Relaxed crystal structures

Rb2NiPdF6 (P4/mmm), relaxed in r2SCAN+U:
{"group": "P4/mmm", "cell": {"a": 5.907, "c": 4.212}, "sites": [["Rb", "2e", 0, 0.5, 0.5], ["Ni", "1a", 0, 0, 0], ["Pd", "1c", 0.5, 0.5, 0], ["F", "4j", 0.2387, 0.2387, 0], ["F", "1b", 0, 0, 0.5], ["F", "1d", 0.5, 0.5, 0.5]]}

Rb2NiPtF6 (P4/mmm), relaxed in r2SCAN+U:
{"group": "P4/mmm", "cell": {"a": 5.957, "c": 4.258}, "sites": [["Rb", "2e", 0, 0.5, 0.5], ["Ni", "1a", 0, 0, 0], ["Pt", "1c", 0.5, 0.5, 0], ["F", "4j", 0.2363, 0.2363, 0], ["F", "1b", 0, 0, 0.5], ["F", "1d", 0.5, 0.5, 0.5]]}

Rb2NiPdF6 (Fm-3m), relaxed in r2SCAN+U:
{"group": "Fm-3m", "cell": {"a": 8.37}, "sites": [["Rb", "8c", 0.25, 0.25, 0.25], ["Ni", "4a", 0, 0, 0], ["Pd", "4b", 0.5, 0.5, 0.5], ["F", "24e", 0.2396, 0, 0]]}
